Relaxed surfaces of KNa11Al4F24 (P1)

Miller indices refer to the conventional cell with roughly a = 10.8 Å, b = 5.6 Å, c = 9.4 Å, alpha = 90.0°, beta = 124.7°, gamma = 90.0°. A slab's termination, or an adsorbate's site, needn't be the most stable one. Unless it was free, the lattice is the bulk crystal's, which may come from another functional.

A (10-1) slab (8 Al, 48 F, 2 K and 22 Na atoms), relaxed in r2SCAN with the first 42 atoms held:
80
Lattice="5.6015 0 0 -0.0246 9.4776 0 0 0 33.3005" pbc="T T F"
Na 2.825 1.378 12.198
Na 0.02 6.283 12.31
F 0.259 4.155 13.021
F 2.48 8.736 12.966
F 4.684 1.916 13.249
Na 2.52 4.621 13.36
Na 0.302 9.465 13.407
F 3.769 6.552 13.522
F 1.562 2.126 13.912
F 1.287 6.784 14.098
Al 0.013 2.985 14.362
Al 2.785 7.741 14.464
F 4.28 8.698 14.831
F 4.089 3.841 14.913
F 1.819 8.939 15.417
Na 3.087 1.395 15.499
F 0.962 4.074 15.461
Na 5.261 6.023 15.523
F 5.356 1.744 15.646
F 3.079 6.739 15.954
Na 5.571 9.212 16.625
Na 2.75 4.613 16.675
F 0.296 7.167 17.415
F 2.791 2.482 17.541
K 0.204 2.91 17.809
F 4.523 5.076 17.921
Na 2.494 7.817 17.887
F 3.903 0.253 17.981
F 1.363 0.464 18.35
F 1.474 5.193 18.479
Al -0.012 6.158 18.899
Al 2.833 1.34 18.964
F 4.131 7.14 19.327
F 4.261 2.218 19.641
F 1.796 2.467 19.932
Na 3.101 4.394 19.928
F 1.004 7.293 19.863
Na 5.292 9.211 19.982
F 2.963 0.194 20.344
F 5.3 5.095 20.353
Na 2.82 7.574 21.094
Na 0.04 3.001 21.206
Na 2.588 8.219 8.375
F 0.962 0.425 8.487
K 5.538 5.773 8.557
F 2.615 5.982 8.766
F 3.836 3.735 8.982
F 4.664 8.184 8.988
Na 2.434 1.947 9.219
F 1.315 3.84 9.501
F 4.285 0.986 10
Al 0.059 9.314 9.999
Al 2.794 4.708 10.068
F 1.393 8.122 10.126
F 4.27 5.552 10.716
F 1.028 1.088 10.937
Na 5.306 3.034 10.974
F 1.831 5.643 11.248
F 3.028 3.413 11.345
Na 3.125 7.474 11.291
F 5.034 8.565 11.547
F 2.295 5.299 21.821
F 0.275 0.939 22.034
Na 0.37 6.372 22.029
F 4.662 8.193 22.115
Na 2.526 1.295 22.437
F 3.767 3.243 22.467
F 1.513 8.277 22.721
F 4.313 5.675 23.207
Al 0.018 9.129 23.331
Al 2.914 4.564 23.396
F 1.419 3.534 23.471
F 4.111 0.464 23.855
Na 5.209 2.395 24.237
Na 3.058 7.886 24.251
F 1.044 0.642 24.399
F 2.039 5.845 24.353
F 5.336 7.839 24.572
F 3.763 3.971 24.898
Na 5.545 5.625 24.981

A (10-1) slab (8 Al, 48 F, 2 K and 22 Na atoms), relaxed in r2SCAN with the first 42 atoms held:
80
Lattice="5.6015 0 0 -0.0246 9.4776 0 0 0 33.2383" pbc="T T F"
Na 5.576 3.017 12.095
Na 2.73 7.895 12.145
F 0.301 0.971 12.885
F 2.771 5.764 13.01
K 0.185 6.192 13.279
Na 2.499 1.622 13.356
F 4.503 8.358 13.391
F 3.883 3.535 13.45
F 1.343 3.746 13.819
F 1.455 8.476 13.948
Al 2.813 4.623 14.434
Al 5.57 9.441 14.368
F 4.136 0.945 14.797
F 4.241 5.5 15.11
F 1.01 1.098 15.332
F 1.776 5.749 15.402
Na 3.081 7.677 15.398
Na 5.298 3.016 15.452
F 2.943 3.476 15.813
F 5.28 8.378 15.823
Na 2.825 1.378 16.563
Na 0.02 6.283 16.675
F 2.48 8.736 17.331
F 0.259 4.155 17.386
F 4.684 1.916 17.614
Na 2.52 4.621 17.725
Na 0.302 9.465 17.772
F 3.769 6.552 17.887
F 1.562 2.126 18.277
F 1.287 6.784 18.463
Al 0.013 2.985 18.726
Al 2.785 7.741 18.829
F 4.28 8.698 19.195
F 4.089 3.841 19.277
F 0.962 4.074 19.826
F 1.819 8.939 19.782
Na 3.087 1.395 19.864
Na 5.261 6.023 19.888
F 5.356 1.744 20.011
F 3.079 6.739 20.319
Na 2.75 4.613 21.04
Na 5.571 9.212 20.99
Na 5.567 0.466 8.315
F 1.756 2.062 8.357
F 0.223 7.721 8.611
F 4.49 5.481 8.7
F 3.448 0.147 8.883
Na 2.578 7.541 8.88
Na 0.315 3.639 8.989
F 1.466 5.562 9.199
F 4.128 2.467 9.667
Al 2.626 1.462 9.843
Al 5.562 6.382 9.782
F 1.196 0.419 10.096
F 4.09 7.188 10.528
Na 3.069 4.739 10.644
F 1.847 2.827 10.791
F 5.343 4.976 10.977
F 0.972 7.256 11.002
Na 5.186 9.106 11.26
F 3.29 0.744 11.405
F 0.498 7.045 21.751
Na 2.467 8.054 21.982
F 2.746 2.645 22.071
F 3.866 0.443 22.169
K 0.15 2.929 22.278
F 4.499 5.12 22.297
F 1.357 0.475 22.59
F 4.14 7.497 23.216
F 1.29 5.187 23.337
Al 5.459 6.292 23.31
Al 2.794 1.303 23.369
F 4.229 2.096 24.099
Na 5.368 0.045 24.177
Na 3.093 4.067 24.157
F 0.792 7.477 24.317
F 1.692 2.261 24.357
F 2.953 9.453 24.56
F 4.581 5.633 24.771
Na 2.871 7.279 24.966

A (100) slab (8 Al, 48 F, 2 K and 22 Na atoms), relaxed in r2SCAN with the first 42 atoms held:
80
Lattice="5.6015 0 0 0.0195 9.4814 0 0 0 33.3989" pbc="T T F"
Na 2.83 1.641 12.421
Na 5.601 6.363 12.43
F 1.015 0.583 13.109
F 1.848 5.324 13.105
Na 0.332 3.257 13.307
Na 2.524 8.03 13.302
F 4.141 0.134 13.438
F 4.31 4.857 13.533
F 2.509 3.095 14.143
F 0.325 7.812 14.075
Al 5.6 0.072 14.508
Al 2.815 4.845 14.559
F 5.31 1.804 15.002
F 3.109 6.59 14.983
F 1.484 0.012 15.559
F 1.316 4.833 15.583
Na 3.111 1.648 15.807
Na 5.291 6.433 15.803
F 4.552 9.011 15.862
F 3.798 4.373 16
Na 0.05 3.329 16.672
Na 2.78 8.002 16.727
F 1.806 2.319 17.614
F 0.992 7.05 17.653
K 0.215 0.174 17.933
F 4.271 2.132 17.948
Na 2.55 4.889 17.868
F 4.119 6.616 18.062
F 2.801 0.07 18.427
F 0.289 4.732 18.422
Al 2.843 1.801 19.005
Al 0.043 6.395 19.056
F 2.973 3.492 19.604
F 5.386 8.03 19.775
F 1.373 1.528 20.04
F 1.591 6.271 20.017
Na 5.327 3.312 20.161
Na 3.116 8.013 20.154
F 3.913 1.255 20.366
F 4.714 5.721 20.444
Na 0.005 0.163 21.322
Na 2.855 4.922 21.312
Na 0.009 0.065 8.124
F 1.823 8.521 8.596
K 0.227 6.113 8.75
F 1.047 3.639 8.828
F 4.32 8.196 9.027
F 4.15 3.291 9.2
Na 2.494 1.969 9.4
F 2.703 6.266 9.509
F 0.292 1.405 9.695
Al 2.815 7.965 10.025
Al 0.011 3.14 10.195
F 3.01 0.202 10.605
F 5.383 4.808 10.836
F 1.322 7.797 11.064
F 1.542 3.01 11.225
Na 3.069 4.806 11.179
Na 5.279 9.424 11.347
F 3.84 7.443 11.463
F 4.647 2.51 11.587
F 1.949 8.846 21.93
Na 2.472 1.752 22.08
F 1.078 3.703 22.099
Na 0.328 6.687 22.237
F 4.224 3.102 22.394
F 4.357 8.31 22.472
F 2.534 6.519 22.793
Al 2.791 8.195 23.421
F 5.055 5.2 23.509
F 0.542 1.742 23.613
Al 5.571 3.506 23.555
F 3.095 0.447 23.937
F 1.249 8.109 24.263
Na 5.185 9.356 24.5
F 1.367 3.942 24.65
Na 3.182 5.384 24.648
F 3.7 7.619 24.84
Na 2.503 2.187 25.013
F 4.44 3.2 24.953

A (011) slab (12 Al, 72 F, 3 K and 33 Na atoms), relaxed in r2SCAN with the first 44 atoms held:
120
Lattice="10.84 0 0 -5.414 9.5715 0 0 0 29.2118" pbc="T T F"
Na 2.745 1.514 12.252
Na 5.542 6.272 12.331
Na -0.083 6.351 12.329
Na 8.062 1.55 12.367
F 6.365 0.255 13.05
F 0.856 0.43 13.122
Na -2.81 8.147 13.234
Na 2.671 8.072 13.222
F 7.481 3.507 13.376
F 2.237 3.313 13.593
F -1.231 4.894 13.559
F 4.191 5.013 13.589
Na -0.06 2.918 13.672
Na 5.289 2.966 13.726
F 1.748 5.867 13.667
F 7.295 6.03 13.717
F -0.604 7.891 13.835
F 4.909 7.882 13.78
F 4.031 0.75 13.886
F 9.231 0.595 13.97
Al 2.753 4.711 14.647
Al 8.141 4.688 14.599
Al 0.037 9.432 14.562
Al 5.34 9.428 14.587
F 1.476 8.53 15.166
F -3.975 8.658 15.204
F 6.037 1.413 15.319
F 0.259 1.431 15.398
F -1.851 3.348 15.478
Na 0.154 6.395 15.468
Na 5.452 6.41 15.507
F 3.809 3.607 15.614
F 1.324 4.356 15.709
F 6.689 4.47 15.653
F -2.049 5.876 15.814
F 3.229 6.04 15.761
K 2.701 1.395 15.928
Na 8.258 1.23 15.956
F 4.48 8.889 16.106
F -0.86 9.014 16.091
Na -2.672 7.82 16.803
Na 5.54 3.006 16.883
Na -0.086 3.086 16.88
Na 2.646 7.856 16.918
Na -4.958 9.236 8.103
F 6.489 3.405 8.487
F 0.905 3.66 8.631
F -3.876 7.21 8.713
Na 7.739 5.18 8.798
Na 8.048 1.667 8.932
Na 2.742 2.22 8.917
F -1.333 7.859 8.919
F 2.461 6.589 9.009
F 4.256 8.356 9.083
F 1.795 9.157 9.104
F -0.433 1.492 9.176
Na 4.827 6.172 9.191
Na 0.272 6.301 9.154
F 2.145 0.031 9.333
F -1.634 3.705 9.313
F 4.097 4.044 9.261
F 4.83 1.616 9.361
Al -0.082 3.093 9.984
Al 5.485 3.149 9.978
Al -2.735 7.999 9.998
Al 2.769 8.012 10.044
F 6.132 4.775 10.595
F -2.225 6.364 10.647
Na 5.608 0.027 10.726
F 6.9 2.313 10.724
F 1.404 2.399 10.758
F 0.124 4.701 10.825
F 1.293 7.545 11.039
Na -0.057 0.165 11.075
F 3.802 6.941 11.122
F -4.146 7.93 11.147
F 3.162 9.333 11.213
K 2.642 4.713 11.315
F -1.834 8.879 11.303
F -0.986 2.524 11.491
F 4.547 2.886 11.53
Na 8.328 4.351 11.493
F 0.845 6.62 17.615
Na -2.858 5.073 17.722
F 6.31 6.835 17.697
Na 2.722 4.758 17.821
F 7.144 0.544 17.957
Na 5.578 9.133 18.047
F 2.369 0.031 18.135
F 9.567 1.255 18.063
F 1.695 2.526 18.139
F 4.173 1.89 18.232
F 7.772 3.004 18.345
F 5.035 4.686 18.316
F -0.622 4.575 18.373
F -1.555 6.944 18.479
F 3.871 6.953 18.461
Na -0.269 9.287 18.458
Al -0.071 6.13 19.12
Al 8.145 1.421 19.179
Al 2.717 1.452 19.246
Al 5.367 6.251 19.186
F 1.438 5.321 19.681
F 6.9 5.546 19.832
F 0.404 7.65 19.925
Na 0.593 3.28 20.043
F 5.708 7.858 19.989
F 3.036 9.412 20.012
Na 5.044 3.257 20.109
F 3.79 0.429 20.217
F 1.24 1.022 20.184
F 6.863 1.94 20.328
F 2.921 2.88 20.288
Na 2.585 7.176 20.279
F 9.396 2.184 20.385
Na 8.286 4.025 20.455
F -0.971 5.569 20.619
F 4.443 5.693 20.594
K -2.556 7.737 20.698
Na 10.325 0.172 20.958

A (001) slab (8 Al, 48 F, 2 K and 22 Na atoms), relaxed in r2SCAN with the first 32 atoms held:
80
Lattice="5.6015 0 0 -0.0051 10.84 0 0 0 29.9628" pbc="T T F"
Na 5.322 2.671 11.968
Na 5.286 8.03 12.035
F 0.284 4.909 12.138
F 0.32 10.236 12.178
F 4.161 0.95 13.293
F 1.034 1.477 13.473
F 4.114 6.282 13.477
F 0.987 6.865 13.6
Al 0.018 0.037 13.854
Na 2.85 2.647 13.947
Al 0.038 5.34 13.865
Na 2.775 8.17 13.851
F 4.709 3.817 14.106
F 4.547 9.457 14.183
F 1.586 4.481 14.313
F 1.499 9.981 14.406
F 5.329 0.623 15.557
F 5.38 5.685 15.617
Na 0.351 2.844 15.779
Na 3.111 5.365 15.819
K 0.229 8.127 15.897
Na 3.125 10.714 15.89
F 2.529 2.066 16.125
F 2.816 7.662 16.094
F 4.329 3.574 17.222
F 1.868 4.193 17.359
F 4.285 9.234 17.511
F 1.82 9.616 17.474
Na 0.07 0.126 17.763
Al 2.835 2.726 17.798
Na 0.019 5.34 17.826
Al 2.857 8.177 17.845
F 5.427 10.791 7.817
K 0.192 2.497 7.886
F 5.317 6.114 7.88
F 2.793 2.161 8.25
Na 0.275 8.249 8.162
Na 3.267 5.598 8.379
F 2.508 7.693 8.391
Na 3.296 10.782 8.367
F 1.866 4.196 9.537
F 4.341 3.71 9.608
F 4.359 8.977 9.654
F 1.932 9.709 9.776
Na 0.091 5.497 9.947
Al 2.853 2.746 9.973
Na 0.059 10.789 10.039
Al 2.807 8.161 10.099
F 3.874 1.274 10.351
F 1.347 1.81 10.383
F 3.734 6.633 10.448
F 1.287 7.313 10.601
F 3.003 3.258 11.708
F 3.089 8.71 11.796
Na 2.534 0.115 11.895
Na 2.539 5.458 11.996
F 3.943 6.755 18.215
F 1.398 7.16 18.22
F 3.828 1.279 18.25
F 1.338 1.869 18.371
F 3.113 3.382 19.482
F 2.976 8.646 19.597
Na 2.609 5.608 19.733
Na 2.608 0.085 19.768
Na 5.3 8.033 19.812
F 0.335 10.217 19.826
Na 5.266 2.565 19.854
F 0.402 4.713 19.856
F 4.268 6.367 21.247
F 1.082 6.764 21.215
F 4.243 0.96 21.269
F 1.065 1.363 21.288
Al 0.066 5.295 21.469
Al 0.046 10.73 21.467
Na 2.709 2.836 21.799
F 4.596 3.982 21.888
Na 2.723 8.205 21.855
F 4.58 9.411 21.881
F 1.378 9.968 22.275
F 1.376 4.592 22.353
